Relaxed point defects in LiCu3P4Y8O8 (P-3m1)

Each is one defect in a periodic cell, named by the atoms that it adds and removes. Nearby atoms may have rearranged, and its site needn't be the most stable one. Unless it was free, the lattice is the bulk crystal's, which may come from another functional.

Li in place of one O atom (Cu18Li7O47P24Y48, charge +3), loosely relaxed in r2SCAN:
144
Lattice="11.6312 6.7153 0 0 13.4305 0 0 0 14.1028" pbc="T T T"
Li 7.57 13.521 0.074
O 1.877 1.137 0.846
O 3.832 4.519 0.845
O 7.793 4.52 0.811
O 1.913 7.842 0.829
O 5.812 7.842 0.836
O 9.676 7.851 0.829
O 3.856 11.132 0.817
O 7.746 11.143 0.823
O 9.74 14.579 0.826
O 11.625 17.912 0.836
O 11.625 11.199 0.974
Y 1.948 5.642 1.411
Y 5.83 5.592 1.42
Y 9.689 5.627 1.424
Y 3.845 8.935 1.425
Y 7.75 8.93 1.392
Y 11.595 8.927 1.412
Y 0.018 8.975 1.392
Y 1.951 12.3 1.422
Y 3.671 2.357 1.498
Y 9.712 12.299 1.474
Y 5.716 12.036 1.592
Y 7.948 15.889 1.589
Li 0.011 4.471 3.245
Cu 5.803 14.557 3.245
P 7.728 13.445 3.334
P 3.896 13.444 3.383
P 5.815 16.765 3.381
P 7.75 6.722 3.507
Cu 1.918 7.842 3.538
Cu 5.808 7.823 3.515
Cu 9.675 7.847 3.537
P 5.816 10.038 3.524
P 1.931 10.073 3.509
Cu 0.007 11.204 3.517
P 9.724 16.806 3.523
P 1.952 3.351 3.562
Cu 3.897 4.486 3.573
P 3.863 6.721 3.553
P 11.62 6.725 3.555
P 9.681 10.075 3.564
Cu 7.751 11.203 3.564
P 11.623 13.439 3.566
Cu 1.939 14.529 3.572
Cu 9.682 14.546 3.561
Li 7.742 4.491 3.954
Li 3.857 11.196 3.956
Y 1.909 5.6 5.634
Y 5.77 5.664 5.65
Y 7.755 8.958 5.643
Y 11.611 8.982 5.634
Y 5.841 12.334 5.637
Y 9.742 12.28 5.642
Y 7.752 15.636 5.636
Y 11.626 15.669 5.643
Y 3.868 2.241 5.663
Y 9.716 5.636 5.654
Y 3.852 8.91 5.654
Y 1.861 12.317 5.651
O 7.71 4.466 6.041
O 3.866 11.233 6.042
O 0.007 4.476 6.202
O 3.885 4.451 6.205
O 1.917 7.843 6.231
O 9.675 7.846 6.231
O 5.808 7.855 6.232
O 7.749 11.229 6.18
O 9.659 14.532 6.181
O 1.961 14.557 6.206
O 5.807 14.557 6.178
O 11.61 17.907 6.231
O 1.932 5.604 7.896
O 5.817 5.615 7.884
O 9.648 5.579 7.892
O 3.869 9 7.892
O 7.738 8.984 7.925
O 11.62 8.957 7.896
O 1.922 12.301 7.884
O 5.789 12.305 7.881
O 9.703 12.304 7.899
O 7.748 15.696 7.881
O 11.596 15.668 7.925
O 3.871 2.241 8.028
Y 7.733 4.498 8.437
Y 3.848 11.198 8.436
Y 5.845 14.534 8.441
Y 1.871 1.103 8.458
Y 3.858 4.542 8.458
Y 1.903 7.853 8.496
Y 5.824 7.869 8.497
Y 9.66 7.854 8.495
Y 7.764 11.186 8.472
Y 11.63 11.194 8.487
Y 9.704 14.543 8.472
Y 11.608 17.882 8.497
Li 3.855 2.251 10.117
Cu 5.796 12.318 10.524
P 7.738 13.439 10.546
Cu 7.737 15.683 10.527
P 1.934 3.361 10.64
P 5.804 3.381 10.59
Cu 1.922 5.595 10.595
Cu 5.792 5.604 10.559
Cu 9.68 5.595 10.562
P 3.857 6.725 10.571
P 7.734 6.698 10.556
P 11.613 6.729 10.571
Cu 3.871 8.967 10.565
Cu 11.624 8.971 10.594
P 1.942 10.099 10.556
P 5.791 10.105 10.623
P 9.686 10.092 10.583
Cu 1.921 12.327 10.562
Cu 9.676 12.321 10.574
P 3.85 13.428 10.586
P 11.611 13.427 10.585
P 9.651 16.792 10.625
Li 7.739 8.943 10.889
Li 0.001 8.973 10.896
Y 5.701 14.614 12.405
Y 1.954 1.139 12.684
Y 3.869 4.45 12.685
Y 7.729 4.524 12.658
Y 1.957 7.818 12.677
Y 5.761 7.816 12.691
Y 9.718 7.828 12.676
Y 3.832 11.196 12.664
Y 7.739 11.171 12.661
Y 11.608 11.206 12.703
Y 9.7 14.571 12.667
Y 11.622 17.967 12.691
O 7.741 8.936 13.124
O 0.009 8.977 13.124
O 1.902 5.589 13.267
O 5.804 5.583 13.262
O 9.685 5.621 13.253
O 3.854 8.95 13.254
O 11.619 8.991 13.268
O 1.948 12.329 13.263
O 9.592 12.368 13.313
O 3.955 15.622 13.372
O 5.964 12.66 13.526
O 7.524 15.34 13.535

Li in place of one O atom (Cu18Li7O47P24Y48, charge -1), relaxed in r2SCAN:
144
Lattice="11.6312 6.7153 0 0 13.4305 0 0 0 14.1028" pbc="T T T"
O 3.939 4.476 0.783
O 5.834 7.839 0.812
O 9.667 7.784 0.79
O 1.968 7.879 0.789
O 7.68 11.042 0.81
O 0.004 11.173 0.812
O 1.968 14.495 0.783
O 5.666 14.636 0.828
O 9.785 14.687 0.81
O 7.757 4.508 0.98
O 3.85 11.172 0.98
Y 9.388 12.486 1.317
Y 0.007 2.015 1.385
Y 3.82 2.27 1.355
Y 5.819 5.611 1.406
Y 2.135 5.7 1.385
Y 3.905 8.94 1.407
Y 7.77 8.92 1.357
Y 0.036 8.955 1.356
Y 1.926 12.299 1.405
Y 5.906 12.396 1.352
Y 7.725 15.547 1.352
Y 9.717 19.006 1.406
Li 11.556 11.235 2.335
Li 3.904 11.207 3.14
Li 7.754 17.875 3.142
P 1.864 3.399 3.435
P 0.002 6.652 3.45
Cu 1.931 1.155 3.542
Cu 3.84 4.462 3.542
P 3.888 6.717 3.5
P 7.773 6.716 3.547
Cu 1.917 7.822 3.537
Cu 5.827 7.828 3.524
Cu 9.692 7.858 3.537
P 1.947 10.056 3.547
P 9.749 10.102 3.45
Cu 0.011 11.183 3.523
Cu 7.776 11.178 3.505
P 0.002 13.419 3.5
P 7.738 13.439 3.516
Cu 9.714 14.536 3.505
Cu 5.797 14.56 3.507
P 5.787 3.362 3.553
P 5.838 10.068 3.56
P 3.859 13.452 3.552
P 9.708 16.771 3.559
Li -0.001 4.478 4.342
Y 5.851 5.583 5.617
Y 3.891 8.988 5.616
Y 7.741 8.951 5.615
Y 1.968 12.286 5.617
Y 5.792 12.308 5.615
Y 3.892 15.658 5.62
Y 7.746 15.689 5.615
Y 11.625 15.682 5.615
Y 9.669 18.994 5.616
Y 2.022 5.647 5.676
Y 11.627 8.856 5.675
Y 9.6 12.363 5.664
O 0.005 4.475 6.147
O 3.885 4.476 6.195
O 1.942 7.842 6.194
O 5.819 7.833 6.192
O 9.688 7.824 6.193
O 0.003 11.19 6.192
O 3.882 11.193 6.19
O 7.745 11.191 6.202
O 1.94 14.541 6.195
O 5.81 14.554 6.2
O 9.689 14.556 6.202
O 7.753 17.901 6.19
O 1.95 5.603 7.892
O 5.816 5.595 7.88
O 11.63 8.939 7.892
O 3.878 8.953 7.879
O 7.748 8.954 7.879
O 1.938 12.31 7.88
O 5.818 12.313 7.881
O 9.682 12.316 7.885
O 3.881 15.666 7.883
O 7.752 15.665 7.881
O 11.626 15.672 7.88
O 9.693 19.025 7.879
Y 3.892 4.444 8.476
Y 5.831 7.845 8.458
Y 9.654 7.84 8.474
Y 1.914 7.864 8.474
Y 3.881 11.193 8.466
Y 7.742 11.167 8.48
Y 11.626 11.194 8.453
Y 1.974 14.551 8.476
Y 5.803 14.555 8.466
Y 9.707 14.571 8.48
Y 7.754 17.902 8.465
Y 11.629 17.886 8.459
Cu 0.006 2.236 10.527
P 1.944 3.353 10.522
P 5.817 3.37 10.526
Cu 1.943 5.591 10.527
Cu 5.828 5.604 10.537
Cu 9.689 5.594 10.538
P 0.002 6.704 10.514
P 7.756 6.725 10.529
Cu 3.876 8.957 10.538
P 1.93 10.064 10.529
P 5.808 10.077 10.529
P 9.702 10.075 10.516
Cu 1.936 12.295 10.537
P 3.865 13.421 10.526
P 9.683 16.79 10.53
P 3.88 6.717 10.583
Cu 5.805 12.313 10.566
Cu 9.698 12.307 10.569
P 7.75 13.431 10.598
Cu 7.747 15.676 10.565
P 11.63 20.14 10.582
Li 7.758 8.984 10.978
Li 11.605 15.649 10.976
Li 3.9 15.654 10.973
Y 3.894 4.508 12.642
Y 1.969 7.821 12.645
Y 9.717 7.813 12.646
Y 1.919 14.517 12.643
Y 0.035 4.455 12.656
Y 7.755 4.518 12.685
Y 5.794 7.827 12.659
Y 3.84 11.169 12.686
Y 7.737 11.33 12.701
Y 5.924 14.486 12.713
Y 9.562 14.494 12.701
Y 11.626 17.927 12.659
O 3.835 2.261 13.079
O 7.763 8.92 13.085
O 0.032 8.961 13.085
O 5.667 12.257 13.235
O 7.725 15.823 13.235
O 0.002 2.231 13.263
O 1.945 5.595 13.262
O 5.84 5.609 13.252
O 3.895 8.962 13.254
O 9.825 12.234 13.255
O 1.938 12.282 13.252
O 9.693 19.006 13.254

Li in place of one O atom (Cu18Li7O47P24Y48, charge -3), relaxed in r2SCAN:
144
Lattice="11.6312 6.7153 0 0 13.4305 0 0 0 14.1028" pbc="T T T"
O 3.935 4.497 0.783
O 5.817 7.836 0.817
O 9.545 7.836 0.811
O 1.981 7.88 0.785
O 0.006 11.034 0.828
O 7.681 11.059 0.813
O 2.092 14.549 0.809
O 5.681 14.629 0.83
O 9.771 14.677 0.809
O 7.727 4.489 0.994
O 3.879 11.162 0.994
Y 0.001 1.893 1.325
Y 3.854 2.296 1.344
Y 0.037 8.908 1.347
Y 9.392 12.484 1.328
Y 5.821 5.619 1.408
Y 2.142 5.712 1.385
Y 3.897 8.946 1.408
Y 7.734 8.939 1.353
Y 1.823 12.351 1.352
Y 5.906 12.403 1.353
Y 7.731 15.544 1.352
Y 9.816 19.06 1.353
Li 11.574 11.158 2.298
Li 3.876 11.226 3.047
Li 7.783 17.888 3.045
Cu 1.935 1.148 3.515
P 1.872 3.394 3.455
P 0.002 6.637 3.452
P 3.886 6.718 3.511
Cu 5.823 7.836 3.53
Cu 9.688 7.852 3.519
P 9.741 10.098 3.465
Cu 0.009 11.169 3.511
Cu 7.766 11.177 3.518
P 0.002 13.408 3.517
P 7.738 13.438 3.523
Cu 9.717 14.531 3.517
Cu 5.799 14.568 3.514
P 5.807 3.373 3.566
Cu 3.85 4.463 3.551
P 7.765 6.712 3.569
Cu 1.913 7.817 3.55
P 1.951 10.053 3.568
P 5.817 10.079 3.571
P 3.865 13.449 3.581
P 9.704 16.765 3.582
Li 11.626 11.19 4.33
Y 5.86 5.582 5.616
Y 7.745 8.947 5.607
Y 3.887 8.996 5.616
Y 1.964 12.288 5.614
Y 5.782 12.309 5.613
Y 3.887 15.655 5.612
Y 7.748 15.698 5.613
Y 11.625 15.685 5.611
Y 9.673 18.996 5.613
Y 2.02 5.641 5.672
Y 11.629 8.849 5.666
Y 9.6 12.361 5.664
O 0 4.476 6.144
O 3.885 4.478 6.197
O 1.942 7.839 6.196
O 5.816 7.834 6.193
O 9.689 7.826 6.2
O 0.003 11.188 6.202
O 3.877 11.195 6.205
O 7.745 11.191 6.202
O 1.94 14.542 6.205
O 5.811 14.555 6.202
O 9.689 14.554 6.204
O 7.758 17.904 6.204
O 0.001 2.225 7.882
O 1.948 5.601 7.886
O 5.816 5.596 7.878
O 9.696 5.6 7.877
O 3.876 8.954 7.877
O 7.749 8.951 7.867
O 1.934 12.312 7.88
O 5.819 12.315 7.878
O 9.681 12.32 7.882
O 3.877 15.665 7.874
O 7.751 15.663 7.878
O 11.628 15.674 7.873
Y 3.889 4.439 8.475
Y 5.835 7.846 8.457
Y 9.657 7.844 8.48
Y 1.91 7.866 8.474
Y 3.877 11.198 8.472
Y 7.744 11.158 8.479
Y 11.623 11.189 8.454
Y 1.971 14.552 8.482
Y 5.796 14.558 8.466
Y 9.711 14.579 8.481
Y 7.759 17.904 8.472
Y 11.626 17.889 8.466
P 1.945 3.36 10.505
P 5.801 3.362 10.513
Cu 1.939 5.599 10.52
Cu 5.825 5.599 10.527
P 0.001 6.723 10.501
P 7.753 6.727 10.515
Cu 3.884 8.96 10.528
P 1.932 10.062 10.514
P 5.826 10.069 10.514
P 9.698 10.079 10.485
P 3.87 13.422 10.512
P 9.681 16.79 10.506
Cu 0.005 2.247 10.559
Cu 9.684 5.594 10.564
P 3.881 6.72 10.565
P 11.629 6.715 10.59
Cu 1.94 12.295 10.56
Cu 5.809 12.307 10.563
Cu 9.702 12.313 10.553
P 7.751 13.432 10.591
Cu 7.74 15.678 10.563
Li 7.787 8.972 11.044
Li 3.872 15.64 11.041
Li 11.602 15.68 11.04
Y 3.889 4.511 12.64
Y 1.972 7.834 12.639
Y 0.042 4.501 12.679
Y 7.715 4.499 12.698
Y 5.803 7.827 12.658
Y 9.811 7.758 12.7
Y 3.877 11.149 12.694
Y 7.747 11.331 12.702
Y 1.826 14.463 12.7
Y 5.917 14.484 12.712
Y 9.564 14.496 12.7
Y 11.628 18.034 12.712
O 3.869 2.28 13.069
O 0.026 8.922 13.068
O 7.733 8.943 13.078
O 11.621 9.092 13.245
O 2.044 12.216 13.232
O 5.685 12.263 13.233
O 7.725 15.805 13.232
O 9.584 18.938 13.233
O 1.972 5.622 13.255
O 5.824 5.621 13.251
O 3.902 8.95 13.25
O 9.809 12.243 13.254

Li in place of one O atom (Cu18Li7O47P24Y48, charge +2, atomic moments summing to 0.5 μB), loosely relaxed in r2SCAN:
144
Lattice="11.6312 6.7153 0 0 13.4305 0 0 0 14.1028" pbc="T T T"
Li 7.546 13.539 0.026
O 1.892 1.126 0.841
O 3.847 4.516 0.841
O 7.781 4.501 0.815
O 1.92 7.84 0.831
O 5.808 7.835 0.84
O 9.673 7.854 0.83
O 3.862 11.16 0.82
O 7.748 11.173 0.832
O 9.711 14.569 0.834
O 11.625 17.91 0.839
O 11.61 11.202 0.968
Y 1.949 5.629 1.415
Y 5.832 5.577 1.427
Y 9.683 5.623 1.428
Y 7.743 8.94 1.399
Y 11.609 8.925 1.416
Y 0.013 8.966 1.4
Y 3.852 8.954 1.429
Y 1.956 12.307 1.428
Y 3.729 2.325 1.481
Y 9.699 12.312 1.482
Y 5.719 12.098 1.574
Y 7.884 15.853 1.572
Cu 5.811 14.552 3.107
Li 0.004 4.474 3.257
P 1.949 3.352 3.543
P 3.866 6.718 3.549
P 7.75 6.723 3.502
Cu 1.925 7.842 3.534
Cu 5.808 7.825 3.515
Cu 9.677 7.843 3.533
P 5.812 10.047 3.512
P 1.93 10.072 3.503
Cu 0.004 11.203 3.516
P 3.892 13.442 3.466
P 7.739 13.44 3.464
P 5.815 16.77 3.463
P 9.714 16.805 3.511
Cu 3.889 4.483 3.568
P 11.623 6.725 3.551
P 9.68 10.07 3.558
Cu 7.75 11.194 3.567
P 11.627 13.443 3.56
Cu 1.938 14.536 3.568
Cu 9.689 14.553 3.566
Li 7.746 4.493 3.957
Li 3.858 11.192 3.959
Y 1.901 5.596 5.631
Y 5.772 5.635 5.646
Y 7.747 8.955 5.645
Y 11.615 8.982 5.631
Y 1.88 12.331 5.646
Y 9.72 12.299 5.639
Y 5.844 12.352 5.622
Y 7.73 15.624 5.622
Y 3.887 15.666 5.641
Y 11.629 15.67 5.646
Y 9.726 5.637 5.654
Y 3.86 8.908 5.655
O 7.738 4.479 6.056
O 3.866 11.208 6.056
O 1.954 1.139 6.213
O 3.867 4.457 6.212
O 1.921 7.842 6.232
O 5.808 7.841 6.231
O 9.675 7.849 6.231
O 7.748 11.207 6.197
O 11.629 11.191 6.196
O 5.799 14.558 6.21
O 9.674 14.551 6.198
O 11.62 17.908 6.23
O 1.923 5.608 7.896
O 5.815 5.601 7.885
O 9.662 5.584 7.895
O 3.872 8.987 7.895
O 7.738 8.972 7.93
O 11.612 8.96 7.896
O 1.934 12.309 7.885
O 5.786 12.304 7.878
O 9.698 12.308 7.898
O 7.745 15.699 7.879
O 11.607 15.673 7.929
O 3.87 2.243 8.035
Y 7.742 4.494 8.432
Y 3.856 11.194 8.433
Y 1.873 1.113 8.457
Y 3.85 4.536 8.457
Y 1.906 7.854 8.498
Y 5.825 7.857 8.496
Y 9.66 7.853 8.497
Y 7.756 11.185 8.473
Y 11.624 11.196 8.483
Y 5.845 14.532 8.451
Y 9.699 14.551 8.474
Y 11.617 17.886 8.496
Li 3.853 2.252 10.128
Cu 5.796 12.321 10.533
P 7.739 13.439 10.537
Cu 7.735 15.681 10.535
P 1.926 3.365 10.627
P 5.802 3.376 10.599
Cu 1.92 5.599 10.594
Cu 5.793 5.6 10.565
Cu 9.681 5.594 10.567
P 3.858 6.726 10.577
P 7.734 6.695 10.559
P 11.613 6.728 10.577
Cu 3.872 8.967 10.569
Cu 11.62 8.97 10.594
P 1.945 10.1 10.558
P 5.793 10.102 10.612
P 9.684 10.091 10.582
Cu 1.924 12.329 10.566
Cu 9.677 12.32 10.575
P 3.853 13.432 10.596
P 11.611 13.429 10.583
P 9.654 16.792 10.613
Li 7.739 8.941 10.874
Li 0.002 8.974 10.88
Y 5.686 14.622 12.443
Y 1.946 1.144 12.682
Y 3.859 4.457 12.681
Y 7.728 4.504 12.662
Y 1.957 7.825 12.683
Y 5.766 7.812 12.696
Y 9.71 7.825 12.682
Y 3.845 11.206 12.666
Y 7.739 11.17 12.657
Y 11.605 11.207 12.706
Y 9.701 14.573 12.66
Y 11.626 17.962 12.695
O 7.738 8.94 13.134
O 0.006 8.975 13.133
O 1.899 5.592 13.27
O 5.806 5.583 13.26
O 9.681 5.612 13.259
O 3.86 8.958 13.259
O 11.615 8.991 13.271
O 1.945 12.327 13.261
O 9.594 12.369 13.309
O 3.916 15.647 13.333
O 5.97 12.586 13.445
O 7.591 15.378 13.449

Li in place of one O atom (Cu18Li7O47P24Y48, charge -2, atomic moments summing to 0.6 μB), relaxed in r2SCAN:
144
Lattice="11.6312 6.7153 0 0 13.4305 0 0 0 14.1028" pbc="T T T"
O 3.939 4.488 0.781
O 5.823 7.84 0.813
O 9.583 7.821 0.798
O 1.973 7.876 0.785
O 0.004 11.081 0.818
O 7.679 11.052 0.81
O 2.055 14.532 0.793
O 5.676 14.635 0.828
O 9.779 14.68 0.808
O 7.749 4.503 0.993
O 3.857 11.171 0.993
Y 9.39 12.482 1.323
Y 0.004 1.934 1.35
Y 3.842 2.287 1.352
Y 5.822 5.619 1.408
Y 2.136 5.703 1.385
Y 0.037 8.925 1.354
Y 3.898 8.943 1.408
Y 7.746 8.933 1.359
Y 1.864 12.331 1.377
Y 5.905 12.403 1.353
Y 7.732 15.545 1.352
Y 9.777 19.039 1.378
Li 11.565 11.185 2.315
Li 3.887 11.218 3.073
Li 7.772 17.883 3.072
P 1.869 3.395 3.445
P 0.001 6.641 3.449
Cu 1.934 1.15 3.527
Cu 3.847 4.463 3.546
P 3.886 6.718 3.504
Cu 1.914 7.818 3.545
Cu 5.824 7.833 3.528
Cu 9.689 7.853 3.528
P 9.744 10.098 3.46
Cu 0.01 11.174 3.519
Cu 7.769 11.177 3.513
P 0.002 13.411 3.516
P 7.738 13.438 3.518
Cu 9.716 14.532 3.513
Cu 5.799 14.565 3.511
P 5.801 3.37 3.56
P 7.768 6.713 3.561
P 1.949 10.053 3.56
P 5.824 10.075 3.565
P 3.863 13.45 3.57
P 9.705 16.767 3.573
Li 11.629 11.19 4.335
Y 5.858 5.582 5.617
Y 7.743 8.949 5.609
Y 3.888 8.994 5.616
Y 1.965 12.287 5.616
Y 5.785 12.308 5.614
Y 3.89 15.657 5.615
Y 7.748 15.696 5.614
Y 11.625 15.682 5.613
Y 9.671 18.995 5.616
Y 2.021 5.643 5.674
Y 11.628 8.851 5.67
Y 9.6 12.36 5.664
O 0.004 4.475 6.145
O 3.886 4.478 6.196
O 1.942 7.839 6.195
O 5.816 7.834 6.192
O 9.687 7.825 6.198
O 0.003 11.187 6.198
O 3.878 11.194 6.201
O 7.744 11.192 6.202
O 1.941 14.542 6.202
O 5.811 14.555 6.2
O 9.689 14.553 6.202
O 7.757 17.903 6.201
O 1.95 5.602 7.889
O 5.816 5.597 7.879
O 9.696 5.597 7.88
O 11.629 8.938 7.887
O 3.876 8.953 7.879
O 7.748 8.953 7.872
O 1.935 12.313 7.882
O 5.817 12.315 7.88
O 9.682 12.316 7.884
O 3.88 15.665 7.878
O 7.753 15.665 7.88
O 11.626 15.672 7.876
Y 3.892 4.44 8.475
Y 5.833 7.847 8.457
Y 9.653 7.842 8.477
Y 1.91 7.865 8.473
Y 3.878 11.195 8.47
Y 7.741 11.163 8.479
Y 11.626 11.19 8.453
Y 1.974 14.554 8.479
Y 5.801 14.557 8.465
Y 9.709 14.573 8.479
Y 7.757 17.904 8.47
Y 11.628 17.886 8.462
Cu 0.006 2.241 10.543
P 1.946 3.355 10.513
P 5.81 3.367 10.518
Cu 1.942 5.594 10.522
Cu 5.827 5.603 10.531
P 0.002 6.712 10.507
P 7.755 6.728 10.523
Cu 3.879 8.959 10.533
P 1.929 10.063 10.522
P 5.816 10.074 10.52
P 9.7 10.076 10.501
Cu 1.937 12.295 10.548
P 3.866 13.423 10.52
P 9.684 16.79 10.518
Cu 9.687 5.595 10.552
P 3.881 6.719 10.576
Cu 5.806 12.311 10.565
Cu 9.7 12.31 10.557
P 7.75 13.432 10.595
Cu 7.744 15.677 10.565
P 11.629 20.143 10.594
Li 7.77 8.981 11.017
Li 3.889 15.649 11.014
Li 11.604 15.661 11.016
Y 3.892 4.512 12.641
Y 1.972 7.826 12.641
Y 0.038 4.477 12.671
Y 7.738 4.511 12.693
Y 5.797 7.828 12.658
Y 9.755 7.791 12.674
Y 3.856 11.16 12.692
Y 7.742 11.333 12.701
Y 1.88 14.494 12.672
Y 5.922 14.485 12.712
Y 9.562 14.493 12.699
Y 11.626 17.971 12.686
O 3.852 2.272 13.066
O 0.029 8.942 13.068
O 7.748 8.932 13.074
O 1.991 12.247 13.242
O 5.673 12.261 13.236
O 7.726 15.817 13.234
O 9.637 18.97 13.244
O 1.958 5.608 13.26
O 5.835 5.615 13.253
O 3.898 8.959 13.253
O 11.628 9.024 13.251
O 9.817 12.236 13.255

Li in place of one P atom (Cu18Li7O48P23Y48, charge -2, atomic moments summing to 1.2 μB), loosely relaxed in r2SCAN:
144
Lattice="11.6312 6.7153 0 0 13.4305 0 0 0 14.1028" pbc="T T T"
O 3.908 4.498 0.781
O 5.817 7.835 0.82
O 9.663 7.803 0.804
O 1.951 7.873 0.804
O 7.752 11.028 0.836
O 1.934 14.511 0.78
O 5.672 14.631 0.834
O 9.832 14.635 0.836
O 11.63 17.904 0.819
O 0.111 4.412 1.003
O 7.747 4.489 0.994
O 3.861 11.19 0.995
Y 9.505 12.42 1.349
Y 3.806 2.277 1.38
Y 5.799 5.605 1.419
Y 2.008 5.657 1.387
Y 3.891 8.947 1.43
Y 7.75 8.9 1.383
Y 11.611 8.861 1.387
Y 0.045 8.982 1.381
Y 1.92 12.32 1.42
Y 5.951 12.398 1.359
Y 7.744 15.509 1.359
Y 9.705 19.016 1.431
Li 11.551 11.24 2.905
Li 3.919 11.244 3.142
Li 7.728 17.845 3.146
Cu 1.87 1.166 3.526
Cu 3.802 4.513 3.525
P 3.872 6.739 3.503
P 7.735 6.692 3.549
P 11.608 6.707 3.503
Cu 5.816 7.844 3.544
Cu 9.656 7.806 3.545
Cu 1.943 7.877 3.545
P 1.949 10.099 3.55
Cu 7.799 11.177 3.531
P 7.754 13.431 3.501
Cu 9.726 14.523 3.53
Cu 5.807 14.553 3.527
Cu 11.624 17.901 3.544
Li 1.818 3.426 3.618
P 5.721 3.365 3.553
P 0.051 6.694 3.558
P 9.741 10.036 3.559
P 5.845 10.078 3.554
P 3.824 13.505 3.555
P 9.7 16.763 3.555
Y 3.84 2.259 5.639
Y 5.833 5.583 5.641
Y 3.888 8.986 5.633
Y 7.752 8.953 5.629
Y 1.958 12.302 5.642
Y 5.812 12.313 5.634
Y 9.731 12.29 5.637
Y 7.748 15.67 5.634
Y 11.63 15.67 5.63
Y 9.67 19 5.632
Y 1.949 5.617 5.68
Y 11.618 8.932 5.68
O 0.008 4.471 6.223
O 5.816 7.836 6.21
O 9.669 7.811 6.225
O 1.946 7.866 6.225
O 3.892 11.204 6.2
O 7.766 11.194 6.207
O 5.817 14.547 6.214
O 9.695 14.538 6.208
O 7.751 17.887 6.199
O 11.629 17.905 6.21
O 3.912 4.514 6.252
O 1.924 14.499 6.253
O 3.874 2.239 7.91
O 1.949 5.61 7.93
O 5.842 5.611 7.912
O 11.624 8.935 7.93
O 3.882 8.96 7.9
O 7.752 8.961 7.9
O 1.938 12.279 7.913
O 5.828 12.313 7.894
O 9.697 12.308 7.9
O 7.758 15.656 7.894
O 11.621 15.666 7.9
O 9.689 19.016 7.9
Y 0.005 4.473 8.491
Y 3.893 4.457 8.492
Y 9.661 7.84 8.489
Y 1.916 7.857 8.49
Y 5.836 7.856 8.477
Y 3.888 11.192 8.48
Y 7.76 11.174 8.479
Y 1.963 14.544 8.493
Y 5.798 14.559 8.476
Y 9.71 14.552 8.479
Y 7.758 17.896 8.479
Y 11.622 17.877 8.477
P 5.825 3.367 10.545
Cu 5.832 5.603 10.55
P 5.809 10.077 10.544
Cu 1.94 12.291 10.55
P 3.873 13.415 10.547
P 9.684 16.789 10.546
Cu 0.005 2.234 10.559
P 1.948 3.35 10.554
Cu 1.945 5.592 10.56
Cu 9.687 5.592 10.554
P 0.002 6.706 10.55
P 3.885 6.72 10.601
P 7.759 6.729 10.55
Cu 3.877 8.96 10.554
P 1.928 10.06 10.55
P 9.701 10.074 10.551
Cu 5.814 12.309 10.58
Cu 9.705 12.304 10.581
P 7.758 13.427 10.609
Cu 7.754 15.67 10.579
P 11.63 20.135 10.602
Li 7.753 8.988 10.996
Li 3.908 15.65 10.997
Li 11.599 15.651 10.999
Y 0.06 4.442 12.716
Y 3.898 4.508 12.656
Y 7.756 4.514 12.705
Y 1.966 7.833 12.657
Y 5.789 7.83 12.671
Y 9.706 7.81 12.658
Y 3.845 11.169 12.706
Y 7.761 11.339 12.726
Y 1.921 14.514 12.656
Y 5.945 14.474 12.729
Y 9.566 14.469 12.726
Y 11.621 17.932 12.671
O 3.842 2.257 13.094
O 7.75 8.918 13.104
O 0.028 8.973 13.104
O 1.951 5.612 13.246
O 11.622 8.934 13.247
O 5.842 5.61 13.266
O 3.886 8.966 13.276
O 5.687 12.237 13.254
O 9.848 12.221 13.273
O 1.94 12.28 13.267
O 7.752 15.816 13.254
O 9.684 19.011 13.276
